Relaxed structures: I-42d AgGaS2(101) on F-43m InAs(110)

3 cells of AgGaS2(101) on 4 of InAs(110), with [1-3-1] along [1-1-1]; the film is strained by +3.2% and +0.1% in the plane and −1.6% along its normal. The learned potential PET-MAD placed the film on the substrate, for up to three pairs of terminations. DFT then relaxed up to 6 Å on each side of the interface, with the rest of the substrate held and the rest of the film rigid, and the same atoms of each slab alone.

The interface (30 Ag, 44 As, 30 Ga, 44 In and 60 S atoms), relaxed in r2SCAN+rVV10:
208
Lattice="8.6093 6.0877 0 -8.6093 6.0877 0 0 0 60.48" pbc="T T F"
As -2.147 1.722 6.741
As 2.158 1.722 6.741
As -2.147 7.81 6.741
As 2.158 7.81 6.741
In 0.003 0.433 7.473
In -4.302 6.521 7.473
In 0.003 6.521 7.473
In 4.307 6.521 7.473
In -2.143 3.034 9.052
In 2.162 3.034 9.052
In -2.143 9.122 9.052
In 2.162 9.122 9.052
As -4.296 4.554 9.174
As 0.009 4.555 9.174
As 4.314 4.554 9.174
As 0.009 10.642 9.174
In 0.003 0.021 11.327
As -2.148 1.553 11.268
As 2.156 1.553 11.268
In -4.301 6.109 11.327
In 0.003 6.109 11.327
In 4.308 6.109 11.327
As -2.148 7.641 11.268
As 2.156 7.641 11.268
In -2.152 3.044 13.444
In 2.152 3.044 13.444
As -4.305 4.566 13.444
As 0 4.566 13.444
As 4.305 4.566 13.444
In -2.152 9.132 13.444
In 2.152 9.132 13.444
As 0 10.653 13.444
In 0 0 15.596
As -2.152 1.522 15.596
As 2.152 1.522 15.596
In -4.305 6.088 15.596
In 0 6.088 15.596
In 4.305 6.088 15.596
As -2.152 7.61 15.596
As 2.152 7.61 15.596
In -2.152 3.044 17.748
In 2.152 3.044 17.748
As -4.305 4.566 17.748
As 0 4.566 17.748
As 4.305 4.566 17.748
In -2.152 9.132 17.748
In 2.152 9.132 17.748
As 0 10.653 17.748
In 0 0 19.901
As -2.152 1.522 19.901
As 2.152 1.522 19.901
In -4.305 6.088 19.901
In 0 6.088 19.901
In 4.305 6.088 19.901
As -2.152 7.61 19.901
As 2.152 7.61 19.901
In -2.152 3.044 22.053
In 2.152 3.044 22.053
As -4.305 4.566 22.053
As 0 4.566 22.053
As 4.305 4.566 22.053
In -2.152 9.132 22.053
In 2.152 9.132 22.053
As 0 10.653 22.053
In 0.023 0.016 24.18
As -2.138 1.515 24.192
In -4.3 6.035 24.229
In -0.014 6.086 24.213
In 4.289 6.143 24.155
As -6.431 7.604 24.181
As -2.17 7.606 24.196
As 2.128 7.636 24.223
In 2.172 3.114 26.271
As 4.275 4.663 26.304
In -2.209 9.236 26.263
As 0.013 10.656 26.321
In -2.083 2.903 26.43
As -4.268 4.414 26.375
As -0.042 4.532 26.353
In 2.088 9.062 26.46
In -4.119 6.428 28.005
As 2.316 1.654 28.408
In -8.344 6.185 28.359
In -0.2 6.182 28.392
In 4.315 6.194 28.449
As 6.564 7.516 28.624
As 2.025 7.581 28.634
As -2.119 8.004 28.557
Ag 0.061 8.85 30.138
Ag -2.771 3.191 30.292
Ag 2.755 3.178 30.293
S -1.529 5.342 30.511
S 0.708 11.231 30.671
S 3.863 5.282 30.767
Ag -3.382 7.286 30.879
Ag -0.739 1.223 31.09
Ag 2.268 7.338 31.252
S 3.844 9.277 31.894
S 0.828 3.054 32.027
S -1.954 9.164 32.024
Ga -6.318 4.888 32.29
Ga 5.255 4.824 32.487
Ga -0.508 4.865 32.462
S -5.058 6.772 32.765
S 0.694 6.738 33.069
S 6.388 6.743 33.06
Ga 2.352 2.482 33.624
Ga -3.397 2.553 33.645
Ga -0.494 8.622 33.674
S 3.793 4.185 34.143
S -1.971 4.287 34.132
S 0.999 10.324 34.091
Ag -3.475 6.278 34.725
Ag 2.427 6.18 34.841
Ag 8.147 6.18 34.81
S 1.145 1.964 35.494
S -1.724 8.052 35.494
S 4.015 8.052 35.494
Ag -0.423 3.861 36.142
Ag 5.316 3.861 36.142
Ag 2.447 9.948 36.142
S -4.796 5.865 36.9
S 0.943 5.865 36.9
S 6.683 5.865 36.9
Ga -6.216 7.611 37.353
Ga -0.476 7.611 37.353
Ga 5.263 7.611 37.353
S -2.166 3.404 37.955
S 3.574 3.404 37.955
S 0.704 9.491 37.955
Ga -3.342 5.281 38.567
Ga 2.397 5.281 38.567
Ga -0.473 11.369 38.567
S 0.941 0.944 39.022
S -1.928 7.032 39.022
S 3.811 7.032 39.022
Ag -0.433 2.95 39.772
Ag -3.303 9.037 39.772
Ag 2.436 9.037 39.772
S -4.594 4.839 40.424
S 1.145 4.839 40.424
S -1.724 10.927 40.424
Ag -6.163 6.736 41.072
Ag -0.423 6.736 41.072
Ag 5.316 6.736 41.072
S -1.926 2.653 41.83
S -4.796 8.741 41.83
S 0.943 8.741 41.83
Ga -3.346 4.399 42.283
Ga 2.393 4.399 42.283
Ga -0.476 10.486 42.283
S -7.905 6.279 42.885
S -2.166 6.279 42.885
S 3.574 6.279 42.885
Ga -0.473 2.069 43.496
Ga -3.342 8.156 43.496
Ga 2.397 8.156 43.496
S -4.798 3.819 43.951
S 0.941 3.819 43.951
S -1.928 9.907 43.951
Ag -6.173 5.825 44.702
Ag -0.433 5.825 44.702
Ag 5.306 5.825 44.702
S -1.724 1.627 45.353
S -4.594 7.715 45.353
S 1.145 7.715 45.353
Ag -3.293 3.524 46.001
Ag 2.447 3.524 46.001
Ag -0.423 9.612 46.001
S -7.666 5.528 46.759
S -1.927 5.528 46.759
S 3.813 5.528 46.759
Ga -0.476 1.187 47.212
Ga -3.346 7.274 47.212
Ga 2.393 7.274 47.212
S 0.704 3.067 47.814
S -2.166 9.155 47.814
S 3.574 9.155 47.814
Ga -6.212 4.944 48.426
Ga -0.472 4.944 48.426
Ga 5.267 4.944 48.426
S -4.798 6.695 48.881
S 0.941 6.695 48.881
S 6.681 6.695 48.881
Ag -3.302 2.61 49.656
Ag 2.437 2.61 49.656
Ag -0.433 8.698 49.656
S -1.695 4.47 50.287
S 4.045 4.47 50.287
S 1.175 10.558 50.287
Ag -3.435 6.198 50.994
Ag 2.305 6.198 50.994
Ag 8.044 6.198 50.994
S 0.843 2.161 51.626
S -2.027 8.249 51.626
S 3.713 8.249 51.626
Ga -0.49 4.016 52.201
Ga 5.249 4.016 52.201
Ga 2.379 10.104 52.201
Ga -5.87 7.817 52.725
Ga -0.131 7.817 52.725
Ga 5.609 7.817 52.725
S -4.994 5.78 52.96
S 0.746 5.78 52.96
S 6.485 5.78 52.96
S -1.978 3.365 53.756
S 3.762 3.365 53.756
S 0.892 9.453 53.756

The strained slab of I-42d AgGaS2(101) alone (30 Ag, 30 Ga and 60 S atoms), relaxed in r2SCAN+rVV10:
120
Lattice="8.6093 6.0877 0 -8.6093 6.0877 0 0 0 38.4" pbc="T T F"
S -7.13 5.409 7.489
S -1.39 5.409 7.489
S 4.349 5.409 7.489
Ag -3.248 4.032 7.888
Ag 2.492 4.033 7.888
Ag -0.378 10.12 7.888
Ag -0.206 0.69 8.724
Ag -3.076 6.777 8.724
Ag 2.664 6.777 8.725
S 0.82 3 9.187
S -2.051 9.088 9.187
S 3.689 9.088 9.188
Ga -6.318 4.855 9.492
Ga -0.578 4.855 9.493
Ga 5.161 4.855 9.493
S -5.071 6.694 10.185
S 0.669 6.694 10.186
S 6.408 6.694 10.185
Ga -3.361 2.491 10.813
Ga 2.378 2.491 10.813
Ga -0.492 8.579 10.813
S -1.926 4.215 11.261
S 3.814 4.215 11.261
S 0.944 10.303 11.261
Ag -3.336 6.201 11.981
Ag 2.404 6.201 11.981
Ag 8.143 6.201 11.981
S 1.144 1.975 12.662
S -1.725 8.063 12.662
S 4.014 8.063 12.662
Ag -0.424 3.872 13.309
Ag 5.316 3.872 13.309
Ag 2.446 9.96 13.309
S -4.797 5.877 14.067
S 0.942 5.877 14.067
S 6.682 5.877 14.067
Ga -6.217 7.623 14.521
Ga -0.477 7.623 14.521
Ga 5.262 7.623 14.521
S -2.167 3.415 15.122
S 3.573 3.415 15.122
S 0.703 9.503 15.122
Ga -3.343 5.292 15.734
Ga 2.396 5.292 15.734
Ga -0.473 11.38 15.734
S 0.941 0.956 16.189
S -1.929 7.043 16.189
S 3.81 7.043 16.189
Ag -0.434 2.961 16.939
Ag -3.304 9.049 16.939
Ag 2.435 9.049 16.939
S -4.595 4.851 17.591
S 1.144 4.851 17.591
S -1.725 10.939 17.591
Ag -6.164 6.748 18.239
Ag -0.424 6.748 18.239
Ag 5.316 6.748 18.239
S -1.927 2.664 18.997
S -4.797 8.752 18.997
S 0.942 8.752 18.997
Ga -3.347 4.41 19.45
Ga 2.392 4.41 19.45
Ga -0.477 10.498 19.45
S -7.906 6.291 20.052
S -2.167 6.291 20.052
S 3.573 6.291 20.052
Ga -0.473 2.08 20.664
Ga -3.343 8.168 20.664
Ga 2.396 8.168 20.664
S -4.799 3.831 21.119
S 0.94 3.831 21.119
S -1.929 9.919 21.119
Ag -6.174 5.837 21.869
Ag -0.434 5.837 21.869
Ag 5.305 5.837 21.869
S -1.725 1.639 22.521
S -4.595 7.726 22.521
S 1.144 7.726 22.521
Ag -3.294 3.536 23.169
Ag 2.446 3.536 23.169
Ag -0.424 9.623 23.169
S -7.667 5.54 23.927
S -1.927 5.54 23.927
S 3.812 5.54 23.927
Ga -0.477 1.198 24.38
Ga -3.347 7.286 24.38
Ga 2.392 7.286 24.38
S 0.703 3.078 24.982
S -2.167 9.166 24.982
S 3.573 9.166 24.982
Ga -6.213 4.956 25.593
Ga -0.474 4.956 25.593
Ga 5.266 4.956 25.593
S -4.799 6.706 26.048
S 0.941 6.706 26.048
S 6.68 6.706 26.048
Ag -3.303 2.622 26.823
Ag 2.436 2.622 26.823
Ag -0.434 8.709 26.823
S -1.696 4.482 27.454
S 4.044 4.482 27.454
S 1.174 10.57 27.454
Ag -3.436 6.21 28.161
Ag 2.304 6.21 28.161
Ag 8.043 6.21 28.161
S 0.842 2.173 28.793
S -2.027 8.26 28.793
S 3.712 8.26 28.793
Ga -0.491 4.028 29.369
Ga 5.248 4.028 29.369
Ga 2.378 10.116 29.369
Ga -5.871 7.829 29.892
Ga -0.132 7.829 29.892
Ga 5.608 7.829 29.892
S -4.995 5.792 30.127
S 0.745 5.792 30.127
S 6.484 5.792 30.127
S -1.979 3.377 30.923
S 3.761 3.377 30.923
S 0.891 9.464 30.923

The interface (30 Ag, 44 As, 30 Ga, 44 In and 60 S atoms), relaxed in r2SCAN+rVV10:
208
Lattice="8.6093 6.0877 0 -8.6093 6.0877 0 0 0 60.48" pbc="T T F"
As -2.147 1.722 6.79
As 2.158 1.722 6.79
As -2.147 7.81 6.79
As 2.158 7.81 6.79
In 0.003 0.433 7.522
In -4.302 6.521 7.522
In 0.003 6.521 7.522
In 4.307 6.521 7.522
In -2.143 3.034 9.101
In 2.162 3.034 9.101
In -2.143 9.122 9.101
In 2.162 9.122 9.101
As -4.296 4.554 9.224
As 0.009 4.555 9.224
As 4.314 4.554 9.224
As 0.009 10.642 9.224
As -2.148 1.553 11.317
As 2.156 1.553 11.317
As -2.148 7.641 11.317
As 2.156 7.641 11.317
In 0.003 0.021 11.376
In -4.301 6.109 11.376
In 0.003 6.109 11.376
In 4.308 6.109 11.376
In -2.152 3.044 13.493
In 2.152 3.044 13.493
As -4.305 4.566 13.493
As 0 4.566 13.493
As 4.305 4.566 13.493
In -2.152 9.132 13.493
In 2.152 9.132 13.493
As 0 10.653 13.493
In 0 0 15.646
As -2.152 1.522 15.646
As 2.152 1.522 15.646
In -4.305 6.088 15.646
In 0 6.088 15.646
In 4.305 6.088 15.646
As -2.152 7.61 15.646
As 2.152 7.61 15.646
In -2.152 3.044 17.798
In 2.152 3.044 17.798
As -4.305 4.566 17.798
As 0 4.566 17.798
As 4.305 4.566 17.798
In -2.152 9.132 17.798
In 2.152 9.132 17.798
As 0 10.653 17.798
In 0 0 19.95
As -2.152 1.522 19.95
As 2.152 1.522 19.95
In -4.305 6.088 19.95
In 0 6.088 19.95
In 4.305 6.088 19.95
As -2.152 7.61 19.95
As 2.152 7.61 19.95
In -2.152 3.044 22.103
In 2.152 3.044 22.103
As -4.305 4.566 22.103
As 0 4.566 22.103
As 4.305 4.566 22.103
In -2.152 9.132 22.103
In 2.152 9.132 22.103
As 0 10.653 22.103
In -0.006 6.128 24.205
In 4.258 6.075 24.248
As 6.438 7.526 24.175
In -8.577 6.071 24.304
In -4.286 6.089 24.255
As -6.431 7.605 24.262
As 2.142 7.649 24.269
As -2.146 7.651 24.269
In -2.252 3.008 26.245
As -0.025 4.365 26.157
In 2.251 3.079 26.39
As -4.351 4.545 26.413
As 4.378 4.59 26.407
In -2.069 9.112 26.483
In 2.08 9.128 26.471
As 0.026 10.769 26.579
In -0.285 5.886 28.2
In -4.108 6.335 28.323
As 1.888 7.354 28.404
As 6.355 7.626 28.415
In 4.202 6.082 28.598
In 0.115 0.253 28.703
As 2.338 1.715 28.658
As -1.971 7.758 28.689
S -0.213 4.169 30.201
S 5.017 4.228 30.222
S 2.394 10.421 30.165
Ga -1.836 2.544 30.564
Ga 1.41 8.414 30.574
Ga -5.094 8.558 30.718
S -0.65 0.485 31.226
S -3.756 6.686 31.207
S 2.37 6.603 31.611
Ga -1.884 10.763 31.75
Ga -4.862 4.821 31.882
Ga 1.022 4.847 32.013
S -0.441 8.979 31.974
S -3.287 3.112 32.216
S 2.295 2.995 32.526
Ag -1.871 7.113 32.916
Ag 1.028 0.858 33.094
Ag 4.201 7.206 33.292
S 5.579 5.144 33.688
S -6.039 5.076 33.798
S -0.341 5.236 33.781
Ag 0.799 9.263 34.188
Ag -1.868 3.271 34.363
Ag 3.981 3.322 34.429
S -0.453 1.319 35.122
S -3.286 7.376 35.089
S 2.405 7.438 35.137
Ga -4.743 5.675 35.584
Ga 0.996 5.675 35.584
Ga 6.736 5.675 35.584
S -3.563 3.795 36.186
S 2.176 3.795 36.186
S -0.693 9.882 36.186
Ga 1 1.917 36.797
Ga -1.87 8.005 36.797
Ga 3.87 8.005 36.797
S -6.195 6.254 37.252
S -0.456 6.254 37.252
S 5.284 6.254 37.252
Ag -1.831 4.248 38.002
Ag 3.909 4.248 38.002
Ag 1.039 10.336 38.002
S -0.252 2.359 38.655
S -3.122 8.447 38.655
S 2.618 8.447 38.655
Ag -4.69 6.55 39.302
Ag 1.049 6.55 39.302
Ag 6.789 6.55 39.302
S -3.324 4.545 40.06
S 2.416 4.545 40.06
S -0.454 10.633 40.06
Ga 0.996 2.8 40.513
Ga -1.874 8.887 40.513
Ga 3.866 8.887 40.513
S -6.433 7.007 41.115
S -0.693 7.007 41.115
S 5.046 7.007 41.115
Ga -1.87 5.13 41.727
Ga 3.87 5.13 41.727
Ga 1 11.217 41.727
S -0.456 3.379 42.182
S -3.326 9.467 42.182
S 2.414 9.467 42.182
Ag -1.831 1.373 42.932
Ag -4.7 7.461 42.932
Ag 1.039 7.461 42.932
S -3.122 5.571 43.584
S 2.618 5.571 43.584
S -0.252 11.659 43.584
Ag -4.69 3.674 44.232
Ag 1.049 3.674 44.232
Ag -1.82 9.762 44.232
S -6.194 7.758 44.99
S -0.454 7.758 44.99
S 5.285 7.758 44.99
Ga -7.613 6.012 45.443
Ga -1.874 6.012 45.443
Ga 3.866 6.012 45.443
S -0.693 4.132 46.045
S 5.046 4.132 46.045
S 2.176 10.219 46.045
Ga -1.87 2.254 46.657
Ga -4.74 8.342 46.657
Ga 1 8.342 46.657
S -0.456 0.503 47.112
S -3.326 6.591 47.112
S 2.414 6.591 47.112
Ag -4.7 4.585 47.862
Ag 1.039 4.585 47.862
Ag -1.831 10.673 47.862
S -3.122 2.696 48.514
S 2.618 2.696 48.514
S -0.252 8.784 48.514
Ag 1.016 0.835 49.187
Ag -1.853 6.922 49.187
Ag 3.886 6.922 49.187
S -6.192 4.941 49.915
S -0.453 4.941 49.915
S 5.287 4.941 49.915
Ga -1.884 3.21 50.357
Ga 3.855 3.21 50.357
Ga 0.986 9.298 50.357
S -0.724 1.324 50.982
S -3.594 7.412 50.982
S 2.145 7.412 50.982
Ga -4.838 5.578 51.686
Ga 0.902 5.578 51.686
Ga 6.641 5.578 51.686
S -3.455 3.71 51.982
S 2.285 3.71 51.982
S -0.585 9.798 51.982
Ag 1.287 1.386 52.434
Ag -1.583 7.473 52.434
Ag 4.157 7.473 52.434
Ag -1.746 4.722 53.249
Ag 3.994 4.722 53.249
Ag 1.124 10.81 53.249
S -5.654 6.113 53.698
S 0.085 6.113 53.698
S 5.825 6.113 53.698

The strained slab of I-42d AgGaS2(101) alone (30 Ag, 30 Ga and 60 S atoms), relaxed in r2SCAN+rVV10:
120
Lattice="8.6093 6.0877 0 -8.6093 6.0877 0 0 0 38.4" pbc="T T F"
S -0.497 4.077 7.48
S 5.243 4.077 7.48
S 2.372 10.164 7.479
S -3.517 6.491 8.265
S 2.223 6.49 8.265
S 7.962 6.491 8.265
Ga -1.525 2.44 8.505
Ga -4.393 8.528 8.506
Ga 1.345 8.527 8.506
Ga -4.749 4.729 9.031
Ga 0.99 4.729 9.032
Ga -1.879 10.817 9.032
S -3.415 2.874 9.611
S 2.324 2.874 9.611
S -0.545 8.962 9.611
Ag 0.914 0.818 10.224
Ag -1.955 6.906 10.225
Ag 3.784 6.906 10.224
S -5.955 5.187 10.945
S -0.216 5.187 10.946
S 5.524 5.187 10.945
Ag -1.81 3.313 11.574
Ag 3.93 3.313 11.574
Ag 1.06 9.401 11.574
S -0.44 1.307 12.346
S -3.31 7.395 12.346
S 2.429 7.395 12.346
Ga -4.735 5.663 12.807
Ga 1.005 5.663 12.807
Ga 6.744 5.662 12.807
S -3.554 3.782 13.409
S 2.185 3.782 13.409
S -0.685 9.87 13.409
Ga 1.009 1.905 14.021
Ga -1.861 7.993 14.021
Ga 3.878 7.993 14.021
S -6.187 6.242 14.476
S -0.447 6.242 14.476
S 5.292 6.242 14.476
Ag -1.822 4.236 15.226
Ag 3.918 4.236 15.226
Ag 1.048 10.324 15.226
S -0.243 2.347 15.878
S -3.113 8.434 15.878
S 2.626 8.434 15.878
Ag -4.682 6.537 16.526
Ag 1.058 6.537 16.526
Ag 6.798 6.537 16.526
S -3.315 4.533 17.283
S 2.424 4.533 17.283
S -0.446 10.621 17.283
Ga 1.005 2.787 17.737
Ga -1.865 8.875 17.737
Ga 3.874 8.875 17.737
S -6.424 6.994 18.339
S -0.685 6.994 18.339
S 5.055 6.994 18.339
Ga -1.861 5.117 18.95
Ga 3.878 5.117 18.95
Ga 1.009 11.205 18.95
S -0.447 3.366 19.405
S -3.317 9.454 19.405
S 2.422 9.454 19.405
Ag -1.822 1.361 20.155
Ag -4.692 7.448 20.155
Ag 1.048 7.448 20.155
S -3.113 5.559 20.808
S 2.626 5.559 20.808
S -0.243 11.646 20.808
Ag -4.682 3.662 21.455
Ag 1.058 3.662 21.455
Ag -1.812 9.749 21.455
S -6.185 7.745 22.213
S -0.446 7.745 22.213
S 5.294 7.745 22.213
Ga -7.605 5.999 22.666
Ga -1.865 5.999 22.666
Ga 3.874 5.999 22.666
S -0.685 4.119 23.268
S 5.055 4.119 23.268
S 2.185 10.207 23.268
Ga -1.861 2.242 23.88
Ga -4.731 8.33 23.88
Ga 1.009 8.329 23.88
S -0.447 0.491 24.335
S -3.317 6.579 24.335
S 2.422 6.579 24.335
Ag -4.692 4.573 25.085
Ag 1.048 4.573 25.085
Ag -1.822 10.661 25.085
S -3.113 2.683 25.737
S 2.626 2.683 25.737
S -0.243 8.771 25.737
Ag 1.025 0.822 26.411
Ag -1.845 6.91 26.411
Ag 3.895 6.91 26.411
S -6.184 4.928 27.138
S -0.444 4.928 27.138
S 5.295 4.928 27.138
Ga -1.876 3.198 27.581
Ga 3.864 3.198 27.581
Ga 0.994 9.286 27.581
S -0.716 1.312 28.205
S -3.586 7.4 28.205
S 2.154 7.399 28.205
Ga -4.829 5.565 28.909
Ga 0.91 5.565 28.909
Ga 6.65 5.565 28.909
S -3.446 3.698 29.205
S 2.294 3.698 29.205
S -0.576 9.785 29.205
Ag 1.296 1.373 29.658
Ag -1.574 7.461 29.658
Ag 4.165 7.461 29.658
Ag -1.737 4.71 30.472
Ag 4.002 4.71 30.472
Ag 1.132 10.797 30.472
S -5.646 6.101 30.921
S 0.094 6.101 30.921
S 5.833 6.101 30.921
